Relaxed structures: Pnma Pd3B(010) on P63mc AlN(11-20)

1 cell of Pd3B(010) on 1 of AlN(11-20), with [001] along [0001]; the film is strained by +2.5% and −1.9% in the plane and −0.2% along its normal. The learned potential PET-MAD placed the film on the substrate, for up to three pairs of terminations. DFT then relaxed up to 6 Å on each side of the interface, with the rest of the substrate held and the rest of the film rigid, and the same atoms of each slab alone.

The interface (24 Al, 8 B, 24 N and 24 Pd atoms), relaxed in r2SCAN+rVV10:
80
Lattice="4.9718 0 0 0 5.3721 0 0 0 46.08" pbc="T T F"
N 3.107 0.896 6.693
N 0.623 4.478 6.694
Al 4.869 0.734 6.864
Al 2.385 4.64 6.861
N 0.591 1.79 8.213
Al 2.488 1.804 8.176
Al 0.001 3.568 8.175
N 3.077 3.582 8.211
N 3.063 0.905 9.769
Al 4.963 0.891 9.788
N 0.577 4.468 9.768
Al 2.478 4.482 9.787
N 0.582 1.79 11.321
Al 2.478 1.794 11.323
N 3.068 3.582 11.32
Al 4.963 3.579 11.323
N 3.066 0.895 12.869
Al 4.963 0.895 12.869
N 0.58 4.477 12.869
Al 2.478 4.477 12.869
N 0.58 1.791 14.42
Al 2.478 1.791 14.42
N 3.066 3.581 14.42
Al 4.963 3.581 14.42
N 3.066 0.895 15.971
Al 4.963 0.895 15.971
N 0.58 4.477 15.971
Al 2.478 4.477 15.971
N 0.58 1.791 17.522
Al 2.478 1.791 17.522
N 3.066 3.581 17.522
Al 4.963 3.581 17.522
N 3.065 0.898 19.08
Al 4.963 0.896 19.076
N 0.582 4.478 19.072
Al 2.478 4.48 19.065
N 0.578 1.784 20.634
Al 2.478 1.793 20.636
N 3.069 3.582 20.606
Al 4.962 3.574 20.61
N 3.074 0.885 22.193
Al 4.965 0.881 22.202
N 0.602 4.479 22.167
Al 2.483 4.489 22.153
N 3.116 3.512 23.569
Al 4.961 3.484 23.595
N 0.629 1.772 23.71
Al 2.474 1.788 23.748
Pd 4.362 1.265 25.492
Pd 3.478 3.964 25.591
Pd 1.912 2 26.789
Pd 0.971 4.696 26.796
B 2.983 0.167 26.892
B 4.898 2.84 26.907
Pd 4.315 1.263 28.191
Pd 3.557 3.949 28.213
Pd 1.82 0.52 29.24
Pd 1.077 3.206 29.24
B 0.501 1.646 30.596
Pd 3.461 2.451 30.596
B 2.398 4.332 30.597
Pd 4.409 5.138 30.598
Pd 1.823 0.489 31.957
Pd 1.077 3.175 31.957
Pd 4.308 1.243 33.031
Pd 3.561 3.928 33.031
B 2.987 0.088 34.391
Pd 1.921 1.967 34.391
B 4.88 2.773 34.391
Pd 0.975 4.655 34.391
Pd 4.304 1.223 35.755
Pd 3.562 3.909 35.755
Pd 1.822 0.478 36.764
Pd 1.074 3.163 36.766
B 0.51 1.588 38.123
B 2.383 4.276 38.123
Pd 3.495 2.423 38.219
Pd 4.371 5.108 38.218
Pd 1.831 0.49 39.423
Pd 1.059 3.175 39.425

The strained slab of Pnma Pd3B(010) alone (8 B and 24 Pd atoms), relaxed in r2SCAN+rVV10:
32
Lattice="4.9718 0 0 0 5.3721 0 0 0 26.88" pbc="T T F"
Pd 4.335 1.284 6.499
Pd 3.58 3.971 6.499
Pd 1.918 2.045 7.739
Pd 1.027 4.731 7.738
B 3.01 0.179 7.803
B 4.907 2.865 7.798
Pd 4.337 1.29 9.156
Pd 3.585 3.976 9.157
Pd 1.854 0.554 10.193
Pd 1.097 3.241 10.194
B 0.528 1.668 11.543
Pd 3.488 2.473 11.544
B 2.425 4.354 11.544
Pd 4.436 5.16 11.545
Pd 1.849 0.512 12.905
Pd 1.103 3.197 12.905
Pd 4.335 1.265 13.979
Pd 3.587 3.95 13.979
B 3.014 0.111 15.338
Pd 1.947 1.989 15.338
B 4.907 2.796 15.338
Pd 1.001 4.677 15.338
Pd 4.331 1.245 16.703
Pd 3.589 3.931 16.703
Pd 1.848 0.5 17.712
Pd 1.101 3.186 17.713
B 0.536 1.61 19.07
B 2.409 4.298 19.07
Pd 3.522 2.445 19.167
Pd 4.398 5.131 19.165
Pd 1.858 0.512 20.371
Pd 1.085 3.197 20.373
